Relaxed structures from a DFT study of interstitial Cu at the antiphase boundary on (110) in SiC (F-43m)

They can include metastable forms and reference structures, such as a clean host or a free molecule. Learned potentials proposed many of the starting structures, and made any amorphous part.

A guest at one site (C176CuSi176, charge +1), relaxed in r2SCAN:
353
Lattice="6.1609 -8.7129 0 6.1609 8.7129 0 0 0 34.0665" pbc="T T T"
Si 7.699 -6.322 0.647
Si 4.622 2.39 0.647
Si 4.62 -6.324 0.657
C 6.16 -5.235 0.667
Si 1.539 -1.967 0.65
Si 4.621 -1.967 0.65
Si 7.702 -1.968 0.656
Si 10.781 -1.968 0.656
C 3.08 -0.878 0.657
C 6.162 -0.879 0.669
C 9.241 -0.878 0.671
Si 7.702 2.389 0.657
C 3.08 3.477 0.665
C 6.161 3.478 0.667
C 9.241 3.478 0.67
C 6.16 7.834 0.669
Si 6.157 -8.5 2.204
Si 3.08 -4.143 2.205
Si 6.16 -4.141 2.201
Si 9.241 -4.143 2.2
C 4.62 -3.055 2.19
C 7.702 -3.057 2.196
Si 3.08 0.221 2.178
Si 6.165 0.213 2.204
Si 9.241 0.213 2.209
C 1.537 1.301 2.185
C 4.623 1.301 2.185
C 7.702 1.302 2.199
C 10.78 1.302 2.199
Si 6.162 4.572 2.201
C 4.62 5.656 2.196
C 7.701 5.658 2.19
Si 4.617 -6.322 3.726
Si 7.693 -6.315 3.701
Si 1.534 -1.968 3.711
Si 4.627 -1.968 3.711
Si 7.706 -1.971 3.724
Si 10.776 -1.971 3.724
C 3.08 -0.887 3.723
Si 4.629 2.398 3.701
Si 7.704 2.391 3.726
C 6.155 -5.23 3.764
C 6.166 -0.884 3.765
C 9.241 -0.88 3.769
C 3.08 3.471 3.757
C 6.166 3.483 3.764
C 9.241 3.48 3.768
C 6.155 7.829 3.765
C 7.704 -3.065 5.247
C 4.613 -3.043 5.235
Si 3.08 0.199 5.222
C 1.511 1.303 5.216
C 4.65 1.303 5.216
C 4.617 5.648 5.247
C 7.708 5.67 5.235
Si 6.143 -8.506 5.313
Si 9.241 -4.153 5.303
Si 3.08 -4.135 5.313
Si 6.144 -4.115 5.298
Si 6.179 0.207 5.313
Si 9.241 0.212 5.32
C 7.706 1.303 5.25
C 10.776 1.303 5.25
Si 6.177 4.598 5.298
Si 7.545 -6.273 6.721
Si 4.777 2.44 6.721
Si 4.596 -6.334 6.776
Si 1.527 -1.987 6.772
Si 4.633 -1.987 6.772
Si 7.708 -1.987 6.775
Si 10.774 -1.987 6.775
Si 7.725 2.379 6.776
C 6.092 -5.18 6.902
C 3.08 -0.926 6.892
C 6.168 -0.89 6.907
C 9.241 -0.887 6.906
C 3.08 3.454 6.906
C 6.229 3.533 6.902
C 9.241 3.483 6.906
C 6.154 7.823 6.907
Cu 3.08 1.256 7.272
C 6.15 -4.541 8.404
C 6.211 -0.242 8.408
C 9.241 -0.207 8.397
C 3.08 4.141 8.39
C 6.171 4.172 8.404
C 9.241 4.161 8.398
C 6.11 8.471 8.408
Si 4.613 -3.452 8.537
Si 7.704 -3.464 8.53
C 3.08 -0.265 8.454
Si 7.72 0.892 8.531
Si 10.763 0.892 8.531
Si 4.618 5.249 8.53
Si 7.709 5.261 8.537
Si 1.404 0.879 8.62
Si 4.756 0.879 8.62
Si 6.146 -5.645 9.994
Si 3.08 -1.315 10.027
Si 6.176 -1.324 10.001
Si 9.241 -1.307 9.988
Si 3.08 3.049 9.987
Si 6.176 3.067 9.994
Si 9.241 3.059 9.986
Si 6.146 7.388 10.001
C 4.621 -2.385 10.066
C 7.71 -2.4 10.061
C 1.522 1.982 10.086
C 4.638 1.982 10.086
C 7.704 1.972 10.053
C 10.778 1.972 10.053
C 4.611 6.313 10.061
C 7.7 6.328 10.066
C 6.157 -4.56 11.54
C 3.08 -0.201 11.548
C 6.165 -0.21 11.535
C 9.241 -0.209 11.532
C 3.08 4.137 11.537
C 9.241 4.149 11.536
C 6.164 4.153 11.54
C 6.157 8.502 11.535
Si 4.619 -3.477 11.584
Si 7.704 -3.484 11.581
Si 1.534 0.878 11.597
Si 4.626 0.878 11.597
Si 7.704 0.88 11.576
Si 10.779 0.88 11.576
Si 4.617 5.229 11.581
Si 7.702 5.236 11.584
Si 6.159 -5.657 13.098
C 4.62 -2.386 13.108
C 7.703 -2.391 13.104
Si 3.08 -1.3 13.105
Si 6.163 -1.303 13.097
Si 9.241 -1.302 13.093
C 1.538 1.968 13.115
C 4.623 1.968 13.115
C 7.702 1.968 13.103
C 10.781 1.968 13.103
Si 3.08 3.051 13.1
Si 6.163 3.056 13.098
Si 9.241 3.055 13.094
C 4.619 6.322 13.104
C 7.701 6.327 13.108
Si 6.158 7.41 13.097
C 6.16 -4.565 14.632
Si 4.62 -3.476 14.646
Si 7.701 -3.477 14.645
C 3.08 -0.208 14.637
C 6.162 -0.21 14.632
C 9.241 -0.21 14.63
Si 7.702 0.88 14.643
Si 10.781 0.88 14.643
C 3.08 4.146 14.632
C 6.161 4.148 14.632
C 9.241 4.148 14.631
Si 4.62 5.236 14.645
Si 7.701 5.237 14.646
C 6.16 8.503 14.632
Si 1.539 0.879 14.651
Si 4.622 0.879 14.651
Si 6.16 -5.656 16.181
C 4.62 -2.387 16.176
C 7.701 -2.388 16.174
Si 3.08 -1.3 16.184
Si 6.161 -1.3 16.181
Si 9.241 -1.3 16.179
C 1.539 1.969 16.178
C 4.621 1.969 16.178
C 7.701 1.969 16.173
C 10.781 1.969 16.173
Si 3.08 3.057 16.182
Si 6.161 3.057 16.181
Si 9.241 3.057 16.179
C 4.62 6.325 16.174
C 7.701 6.326 16.176
Si 6.16 7.413 16.181
C 6.161 -4.564 17.718
Si 4.62 -3.476 17.716
Si 7.701 -3.476 17.715
C 3.08 -0.208 17.72
C 6.161 -0.208 17.718
C 9.241 -0.208 17.716
Si 1.54 0.881 17.717
Si 4.621 0.881 17.717
Si 7.701 0.881 17.714
Si 10.781 0.881 17.714
C 3.08 4.148 17.718
C 6.161 4.148 17.718
C 9.241 4.148 17.717
Si 4.62 5.237 17.715
Si 7.701 5.237 17.716
C 6.16 8.505 17.718
C 4.62 -2.386 19.244
C 7.701 -2.386 19.243
C 1.54 1.97 19.245
C 4.621 1.97 19.245
C 7.701 1.97 19.243
C 10.781 1.97 19.243
C 4.62 6.326 19.243
C 7.701 6.326 19.244
Si 6.161 -5.656 19.264
Si 3.08 -1.299 19.265
Si 6.161 -1.299 19.264
Si 9.241 -1.299 19.263
Si 3.08 3.057 19.264
Si 6.161 3.057 19.264
Si 9.241 3.057 19.263
Si 6.161 7.413 19.264
C 6.161 -4.562 20.811
Si 4.62 -3.475 20.778
Si 7.701 -3.475 20.778
C 3.08 -0.205 20.812
C 6.161 -0.205 20.811
C 9.241 -0.205 20.811
Si 1.54 0.881 20.778
Si 4.62 0.881 20.778
Si 7.701 0.881 20.777
Si 10.781 0.881 20.777
C 3.08 4.151 20.811
C 6.161 4.151 20.811
C 9.241 4.151 20.811
Si 4.62 5.238 20.778
Si 7.701 5.237 20.778
C 6.161 8.508 20.811
C 4.62 -2.382 22.287
C 7.701 -2.382 22.287
C 1.54 1.974 22.288
C 4.62 1.974 22.288
C 7.701 1.974 22.287
C 10.781 1.974 22.287
C 4.62 6.331 22.287
C 7.701 6.331 22.287
Si 6.161 -5.658 22.363
Si 3.08 -1.302 22.363
Si 6.161 -1.301 22.363
Si 9.241 -1.301 22.363
Si 3.08 3.055 22.363
Si 6.161 3.055 22.363
Si 9.241 3.055 22.363
Si 6.161 7.411 22.363
Si 4.62 -3.464 23.811
Si 7.701 -3.464 23.811
Si 1.54 0.893 23.811
Si 4.62 0.893 23.811
Si 7.701 0.893 23.811
Si 10.781 0.893 23.811
Si 4.62 5.249 23.811
Si 7.701 5.249 23.811
C 6.161 -4.557 23.94
C 3.08 -0.2 23.94
C 6.161 -0.2 23.94
C 9.241 -0.2 23.94
C 3.08 4.156 23.94
C 6.161 4.156 23.94
C 9.241 4.156 23.94
C 6.161 8.513 23.94
C 6.161 -5.243 25.425
C 3.08 -0.887 25.425
C 6.161 -0.887 25.425
C 9.241 -0.887 25.426
C 3.08 3.47 25.425
C 6.161 3.469 25.425
C 9.241 3.469 25.425
C 6.161 7.826 25.425
Si 4.62 -6.337 25.555
Si 7.701 -6.336 25.554
Si 1.54 -1.98 25.554
Si 4.62 -1.98 25.554
Si 7.701 -1.98 25.555
Si 10.781 -1.98 25.555
Si 4.62 2.376 25.554
Si 7.701 2.376 25.555
Si 6.161 -8.499 27.002
Si 3.08 -4.143 27.002
Si 6.161 -4.142 27.002
Si 9.241 -4.142 27.002
Si 3.08 0.214 27.001
Si 6.161 0.214 27.002
Si 9.241 0.214 27.002
Si 6.161 4.57 27.002
C 4.62 -3.062 27.078
C 7.701 -3.061 27.079
C 1.54 1.295 27.078
C 4.62 1.295 27.078
C 7.701 1.295 27.079
C 10.781 1.295 27.079
C 4.62 5.651 27.079
C 7.701 5.651 27.078
Si 4.62 -6.325 28.588
Si 7.701 -6.325 28.587
C 6.161 -5.239 28.555
Si 1.54 -1.969 28.587
Si 4.62 -1.969 28.587
Si 7.701 -1.968 28.588
Si 10.781 -1.968 28.588
C 3.08 -0.882 28.553
C 6.161 -0.882 28.555
C 9.241 -0.882 28.555
Si 4.62 2.388 28.587
Si 7.701 2.388 28.588
C 3.08 3.474 28.554
C 6.161 3.474 28.555
C 9.241 3.474 28.555
C 6.161 7.831 28.555
Si 6.161 -8.501 30.101
Si 3.08 -4.145 30.102
Si 6.161 -4.144 30.101
Si 9.241 -4.144 30.101
C 4.62 -3.058 30.122
C 7.701 -3.057 30.123
Si 3.08 0.212 30.099
Si 6.161 0.212 30.101
Si 9.241 0.212 30.103
C 1.54 1.299 30.121
C 4.62 1.299 30.121
C 7.701 1.299 30.123
C 10.781 1.299 30.123
Si 6.161 4.568 30.101
C 4.62 5.655 30.123
C 7.701 5.655 30.122
Si 7.701 -6.324 31.648
C 6.16 -5.236 31.648
Si 1.54 -1.968 31.649
Si 4.621 -1.968 31.649
C 3.08 -0.88 31.644
C 6.161 -0.88 31.649
Si 4.621 2.389 31.648
C 3.08 3.477 31.647
C 6.161 3.477 31.648
C 9.241 3.477 31.649
C 6.161 7.833 31.649
Si 4.62 -6.325 31.651
Si 7.701 -1.968 31.651
Si 10.781 -1.968 31.651
C 9.241 -0.879 31.65
Si 7.701 2.388 31.651
Si 6.16 -8.501 33.185
Si 3.08 -4.145 33.186
Si 6.16 -4.144 33.184
Si 9.241 -4.144 33.184
C 4.62 -3.057 33.19
C 7.701 -3.056 33.192
Si 3.08 0.213 33.177
Si 6.161 0.212 33.185
Si 9.241 0.212 33.188
C 1.539 1.3 33.187
C 4.621 1.3 33.187
C 7.701 1.3 33.193
C 10.781 1.3 33.193
Si 6.161 4.569 33.184
C 4.62 5.656 33.192
C 7.701 5.656 33.19

A guest at one site (C176CuSi176, charge +1), relaxed in r2SCAN:
353
Lattice="6.1609 -8.7129 0 6.1609 8.7129 0 0 0 34.0665" pbc="T T T"
Si 7.701 -6.32 0.646
Si 4.62 -6.32 0.655
C 6.161 -5.231 0.661
Si 1.54 -1.965 0.657
Si 4.621 -1.964 0.655
Si 7.701 -1.961 0.652
Si 10.781 -1.964 0.655
C 3.08 -0.876 0.667
C 6.16 -0.873 0.668
C 9.241 -0.873 0.668
Si 4.62 2.393 0.655
Si 7.701 2.393 0.658
C 3.079 3.482 0.661
C 6.16 3.482 0.671
C 9.241 3.482 0.671
C 6.16 7.837 0.667
Si 6.16 -8.496 2.2
Si 3.08 -4.139 2.207
Si 6.161 -4.136 2.192
Si 9.24 -4.136 2.192
C 4.621 -3.052 2.193
C 7.701 -3.048 2.189
Si 3.081 0.217 2.2
Si 6.16 0.221 2.204
Si 9.241 0.221 2.204
C 1.54 1.302 2.18
C 4.619 1.306 2.194
C 7.701 1.307 2.198
C 10.782 1.306 2.194
Si 6.16 4.574 2.207
C 4.619 5.661 2.193
C 7.701 5.66 2.197
Si 4.621 -6.316 3.718
Si 7.701 -6.316 3.69
C 6.163 -5.23 3.745
Si 1.54 -1.966 3.723
Si 4.619 -1.958 3.715
Si 7.701 -1.952 3.709
Si 10.782 -1.958 3.715
Si 4.62 2.396 3.718
Si 7.701 2.396 3.726
C 3.078 3.483 3.745
C 3.08 -0.878 3.757
C 6.159 -0.87 3.761
C 9.242 -0.87 3.761
C 6.159 3.482 3.768
C 9.242 3.482 3.768
C 6.16 7.835 3.757
C 4.614 -3.042 5.235
C 7.701 -3.041 5.229
C 1.54 1.266 5.192
C 4.617 1.305 5.239
C 7.701 1.306 5.247
C 10.784 1.305 5.239
C 4.627 5.671 5.235
C 7.701 5.66 5.246
Si 6.148 -8.507 5.302
Si 3.079 -4.134 5.315
Si 6.152 -4.112 5.268
Si 9.25 -4.112 5.268
Si 3.092 0.205 5.302
Si 6.157 0.229 5.306
Si 9.245 0.229 5.306
Si 6.161 4.579 5.315
Si 7.701 -6.327 6.617
Si 7.701 -1.922 6.72
Si 4.615 -6.326 6.758
C 6.137 -5.213 6.818
Si 1.54 -1.98 6.769
Si 4.616 -1.971 6.763
Si 10.785 -1.971 6.763
Si 4.625 2.387 6.758
Si 7.701 2.383 6.772
C 3.104 3.5 6.818
C 3.078 -0.881 6.898
C 6.149 -0.865 6.895
C 9.252 -0.865 6.895
C 6.162 3.478 6.908
C 9.239 3.478 6.907
C 6.163 7.832 6.898
C 6.125 -4.478 8.311
C 3.115 4.234 8.311
C 3.089 -0.206 8.395
C 6.158 -0.192 8.391
C 9.244 -0.192 8.391
C 6.166 4.154 8.402
C 9.235 4.154 8.402
C 6.152 8.506 8.395
Si 4.589 -3.443 8.524
Si 7.701 -3.312 8.483
Si 1.54 0.826 8.545
Si 4.619 0.903 8.519
Si 7.701 0.901 8.523
Si 10.782 0.903 8.519
Si 4.651 5.27 8.524
Si 7.701 5.255 8.528
Cu 7.701 -5.59 8.679
Si 3.081 -1.307 9.997
Si 6.154 -1.289 9.988
Si 9.247 -1.289 9.988
Si 6.179 3.058 9.989
Si 9.222 3.058 9.989
Si 6.159 7.406 9.997
Si 6.064 -5.695 10.132
C 4.624 -2.388 10.063
C 7.701 -2.369 10.066
C 4.658 1.945 10.075
C 10.743 1.945 10.075
C 7.701 1.966 10.06
Si 3.177 3.018 10.132
C 4.616 6.325 10.063
C 7.701 6.328 10.061
C 1.54 1.885 10.167
C 6.165 -0.215 11.548
C 9.236 -0.215 11.548
C 6.162 4.148 11.541
C 9.239 4.148 11.541
C 6.151 -4.555 11.585
Si 4.608 -3.467 11.593
Si 7.701 -3.475 11.582
C 3.089 -0.228 11.56
Si 1.54 0.831 11.649
Si 4.63 0.859 11.603
Si 7.701 0.878 11.583
Si 10.771 0.859 11.603
C 3.09 4.157 11.585
Si 4.632 5.246 11.593
Si 7.701 5.238 11.583
C 6.151 8.485 11.56
Si 6.159 -5.667 13.136
C 4.622 -2.393 13.123
C 7.701 -2.397 13.113
Si 3.083 -1.313 13.118
Si 6.163 -1.307 13.107
Si 9.238 -1.307 13.107
C 1.54 1.959 13.141
C 4.621 1.963 13.118
C 7.701 1.965 13.111
C 10.78 1.963 13.118
Si 3.081 3.046 13.136
Si 6.162 3.054 13.103
Si 9.239 3.054 13.103
C 4.618 6.32 13.123
C 7.701 6.318 13.118
Si 6.157 7.4 13.118
C 3.08 -0.215 14.649
C 6.162 -0.214 14.641
C 9.239 -0.214 14.641
C 6.16 4.142 14.642
C 9.241 4.142 14.642
C 6.16 8.498 14.649
C 6.161 -4.57 14.657
Si 4.62 -3.482 14.661
Si 7.701 -3.482 14.66
Si 1.54 0.872 14.676
Si 4.621 0.874 14.66
Si 7.701 0.877 14.653
Si 10.78 0.874 14.66
C 3.079 4.143 14.657
Si 4.62 5.231 14.661
Si 7.701 5.23 14.657
Si 6.16 -5.661 16.202
C 4.621 -2.392 16.188
C 7.701 -2.391 16.186
Si 3.08 -1.305 16.196
Si 6.161 -1.303 16.192
Si 9.24 -1.303 16.192
C 1.54 1.964 16.198
C 4.62 1.964 16.187
C 7.701 1.965 16.183
C 10.781 1.964 16.187
Si 3.08 3.051 16.202
Si 6.16 3.053 16.191
Si 9.241 3.053 16.191
C 4.62 6.321 16.188
C 7.701 6.32 16.186
Si 6.16 7.408 16.196
C 6.16 -4.568 17.733
Si 4.62 -3.479 17.729
Si 7.701 -3.479 17.728
C 3.08 -0.212 17.731
C 6.161 -0.212 17.728
C 9.241 -0.212 17.728
Si 1.54 0.875 17.734
Si 4.62 0.876 17.728
Si 7.701 0.877 17.725
Si 10.781 0.876 17.728
C 3.08 4.145 17.733
C 6.16 4.145 17.727
C 9.241 4.145 17.727
Si 4.62 5.233 17.729
Si 7.701 5.233 17.727
C 6.16 8.5 17.731
Si 6.16 -5.659 19.279
C 4.62 -2.389 19.254
C 7.701 -2.389 19.254
Si 3.08 -1.303 19.277
Si 6.16 -1.302 19.275
Si 9.241 -1.302 19.275
C 1.54 1.967 19.258
C 4.62 1.967 19.254
C 7.701 1.967 19.252
C 10.781 1.967 19.254
Si 3.08 3.054 19.279
Si 6.16 3.054 19.275
Si 9.241 3.054 19.275
C 4.62 6.324 19.254
C 7.701 6.323 19.254
Si 6.16 7.41 19.277
C 6.16 -4.564 20.822
Si 4.62 -3.478 20.789
Si 7.701 -3.478 20.789
C 3.08 -0.208 20.822
C 6.16 -0.207 20.82
C 9.241 -0.207 20.82
Si 1.54 0.878 20.791
Si 4.62 0.878 20.789
Si 7.701 0.879 20.787
Si 10.781 0.878 20.789
C 3.08 4.149 20.822
C 6.16 4.149 20.82
C 9.241 4.149 20.82
Si 4.62 5.235 20.789
Si 7.701 5.234 20.788
C 6.16 8.505 20.822
C 4.62 -2.384 22.296
C 7.701 -2.384 22.296
C 1.54 1.973 22.297
C 4.62 1.973 22.296
C 7.701 1.973 22.295
C 10.781 1.973 22.296
C 4.62 6.329 22.296
C 7.701 6.329 22.296
Si 6.16 -5.66 22.374
Si 3.08 -1.304 22.374
Si 6.16 -1.303 22.373
Si 9.241 -1.303 22.373
Si 3.08 3.053 22.374
Si 6.16 3.053 22.373
Si 9.241 3.053 22.373
Si 6.16 7.409 22.374
Si 4.62 -3.465 23.82
Si 7.701 -3.465 23.82
Si 1.54 0.891 23.821
Si 4.62 0.891 23.82
Si 7.701 0.891 23.819
Si 10.781 0.891 23.82
Si 4.62 5.248 23.82
Si 7.701 5.248 23.82
C 6.16 -4.558 23.948
C 3.08 -0.202 23.948
C 6.16 -0.201 23.948
C 9.241 -0.201 23.948
C 3.08 4.155 23.948
C 6.16 4.155 23.948
C 9.241 4.155 23.948
C 6.16 8.511 23.948
C 6.16 -5.244 25.432
C 3.08 -0.888 25.432
C 6.16 -0.888 25.432
C 9.241 -0.888 25.432
C 3.08 3.469 25.432
C 6.16 3.468 25.432
C 9.241 3.468 25.432
C 6.16 7.825 25.432
Si 4.62 -6.337 25.562
Si 7.701 -6.337 25.562
Si 1.54 -1.981 25.562
Si 4.62 -1.981 25.562
Si 7.701 -1.98 25.562
Si 10.781 -1.981 25.562
Si 4.62 2.376 25.562
Si 7.701 2.376 25.562
Si 6.16 -8.499 27.009
Si 3.08 -4.142 27.009
Si 6.16 -4.142 27.008
Si 9.241 -4.142 27.008
Si 3.08 0.214 27.009
Si 6.16 0.214 27.009
Si 9.241 0.214 27.009
Si 6.16 4.57 27.009
C 4.62 -3.062 27.084
C 7.701 -3.062 27.084
C 1.54 1.294 27.084
C 4.62 1.295 27.084
C 7.701 1.295 27.085
C 10.781 1.295 27.084
C 4.62 5.651 27.084
C 7.701 5.651 27.085
Si 4.62 -6.324 28.593
Si 7.701 -6.324 28.592
C 6.161 -5.238 28.558
Si 1.54 -1.968 28.594
Si 4.62 -1.968 28.593
Si 7.701 -1.967 28.593
Si 10.781 -1.968 28.593
C 3.08 -0.882 28.559
C 6.16 -0.882 28.559
C 9.241 -0.882 28.559
Si 4.62 2.389 28.593
Si 7.701 2.389 28.594
C 3.08 3.475 28.558
C 6.16 3.475 28.56
C 9.241 3.475 28.56
C 6.16 7.831 28.559
Si 6.16 -8.5 30.106
Si 3.08 -4.143 30.107
Si 6.161 -4.143 30.105
Si 9.241 -4.143 30.105
C 4.62 -3.056 30.126
C 7.701 -3.056 30.125
Si 3.08 0.213 30.106
Si 6.16 0.214 30.106
Si 9.241 0.214 30.106
C 1.54 1.3 30.124
C 4.62 1.3 30.126
C 7.701 1.3 30.127
C 10.781 1.3 30.126
Si 6.16 4.57 30.107
C 4.62 5.657 30.126
C 7.701 5.656 30.127
C 6.161 -5.234 31.648
C 3.08 3.479 31.648
Si 4.62 -6.322 31.654
Si 7.701 -6.323 31.651
Si 1.54 -1.967 31.655
Si 4.62 -1.966 31.653
Si 7.701 -1.965 31.652
Si 10.781 -1.966 31.653
C 3.08 -0.878 31.65
C 6.16 -0.877 31.651
C 9.241 -0.877 31.651
Si 4.62 2.391 31.654
Si 7.701 2.391 31.655
C 6.16 3.479 31.652
C 9.241 3.479 31.652
C 6.16 7.835 31.65
Si 6.16 -8.499 33.186
Si 3.08 -4.142 33.189
Si 6.161 -4.141 33.183
Si 9.241 -4.141 33.183
C 4.62 -3.054 33.192
C 7.701 -3.053 33.19
Si 3.08 0.214 33.186
Si 6.16 0.216 33.188
Si 9.241 0.216 33.188
C 1.54 1.301 33.188
C 4.62 1.303 33.193
C 7.701 1.303 33.195
C 10.782 1.303 33.193
Si 6.16 4.571 33.189
C 4.62 5.659 33.192
C 7.701 5.658 33.194
